Relaxed structures: Pm-3m TiRu(111) on R-3m Bi2Te2Se(0001)

1 cell of TiRu(111) on 1 of Bi2Te2Se(0001), with [01-1] along [1-210]; the film is strained by −0.6% and −0.6% in the plane and +0.7% along its normal. The learned potential PET-MAD placed the film on the substrate, for up to three pairs of terminations. DFT then relaxed up to 6 Å on each side of the interface, with the rest of the substrate held and the rest of the film rigid, and the same atoms of each slab alone.

The slab of R-3m Bi2Te2Se(0001) alone (6 Bi, 3 Se and 6 Te atoms), relaxed in r2SCAN+rVV10:
15
Lattice="4.3063 0 0 -2.1532 3.7294 0 0 0 40.96" pbc="T T F"
Te 0.008 0.005 6.568
Bi 2.159 1.248 8.323
Se 0.005 2.49 10.174
Bi 0 0 12.011
Te 2.153 1.243 13.769
Te 0 2.486 16.874
Bi 0 0 18.632
Se 2.153 1.243 20.479
Bi 0 2.486 22.326
Te 0 0 24.084
Te 2.153 1.243 27.189
Bi 0 2.486 28.947
Se 2.148 3.728 30.782
Bi 2.141 1.239 32.636
Te -0.01 2.483 34.392

The strained slab of Pm-3m TiRu(111) alone (7 Ru and 7 Ti atoms), relaxed in r2SCAN+rVV10:
14
Lattice="4.3063 0 0 -2.1532 3.7294 0 0 0 25.6" pbc="T T F"
Ru 2.167 1.248 7.217
Ti -0.003 0.014 7.893
Ru 0.006 2.495 8.774
Ti 2.156 1.254 9.596
Ru -0.002 0.014 10.523
Ti -0.002 2.5 11.401
Ru 2.146 1.26 12.294
Ti -0.007 0.017 13.185
Ru -0.007 2.503 14.07
Ti 2.145 1.26 14.985
Ru -0.007 0.016 15.843
Ti -0.008 2.504 16.807
Ru 2.147 1.26 17.509
Ti -0.006 0.017 18.369

The interface (6 Bi, 7 Ru, 3 Se, 6 Te and 7 Ti atoms), relaxed in r2SCAN+rVV10:
29
Lattice="4.3063 0 0 -2.1532 3.7294 0 0 0 56" pbc="T T F"
Te 0.008 0.005 7.531
Bi 2.159 1.248 9.286
Se 0.005 2.49 11.137
Bi 0 0 12.974
Te 2.153 1.243 14.733
Te 0 2.486 17.837
Bi 0 0 19.596
Se 2.153 1.243 21.442
Bi 0 2.486 23.289
Te 0 0 25.048
Te 2.153 1.243 28.152
Bi 0 2.486 29.911
Se 4.301 0.004 31.856
Bi 2.068 1.284 33.552
Te -0.056 2.5 35.593
Ti 2.116 1.24 37.315
Ru -0.041 2.484 38.217
Ti 2.115 3.726 39.056
Ru 2.115 1.24 39.897
Ti -0.037 2.482 40.85
Ru 2.116 3.725 41.694
Ti 2.116 1.239 42.588
Ru -0.037 2.482 43.479
Ti 2.115 3.725 44.387
Ru 2.116 1.238 45.25
Ti -0.038 2.481 46.194
Ru 2.115 3.725 46.972
Ti 2.115 1.235 47.925
Ru -0.035 2.482 48.546

The strained slab of Pm-3m TiRu(111) alone (7 Ru and 7 Ti atoms), relaxed in r2SCAN+rVV10:
14
Lattice="4.3063 0 0 -2.1532 3.7294 0 0 0 25.6" pbc="T T F"
Ti 2.111 1.239 7.229
Ru -0.034 2.477 8.078
Ti 2.122 3.718 8.8
Ru 2.121 1.233 9.75
Ti -0.027 2.473 10.64
Ru 2.125 3.716 11.538
Ti 2.128 1.228 12.41
Ru -0.025 2.471 13.301
Ti 2.128 3.714 14.209
Ru 2.128 1.227 15.072
Ti -0.025 2.47 16.016
Ru 2.127 3.714 16.795
Ti 2.128 1.224 17.747
Ru -0.023 2.471 18.368
